Relaxed crystal structures

RuSi (Pm-3m), relaxed in PBEsol:
{"group": "Pm-3m", "cell": {"a": 2.91}, "sites": [["Ru", "1a", 0, 0, 0], ["Si", "1b", 0.5, 0.5, 0.5]]}

YIn (Pm-3m), relaxed in PBEsol:
{"group": "Pm-3m", "cell": {"a": 3.706}, "sites": [["Y", "1a", 0, 0, 0], ["In", "1b", 0.5, 0.5, 0.5]]}

LiMg (Pm-3m), relaxed in PBEsol:
{"group": "Pm-3m", "cell": {"a": 3.414}, "sites": [["Li", "1a", 0, 0, 0], ["Mg", "1b", 0.5, 0.5, 0.5]]}

MgRh (Pm-3m), relaxed in PBEsol:
{"group": "Pm-3m", "cell": {"a": 3.083}, "sites": [["Rh", "1a", 0, 0, 0], ["Mg", "1b", 0.5, 0.5, 0.5]]}

LiCa (Pm-3m), relaxed in PBEsol:
{"group": "Pm-3m", "cell": {"a": 3.941}, "sites": [["Li", "1a", 0, 0, 0], ["Ca", "1b", 0.5, 0.5, 0.5]]}
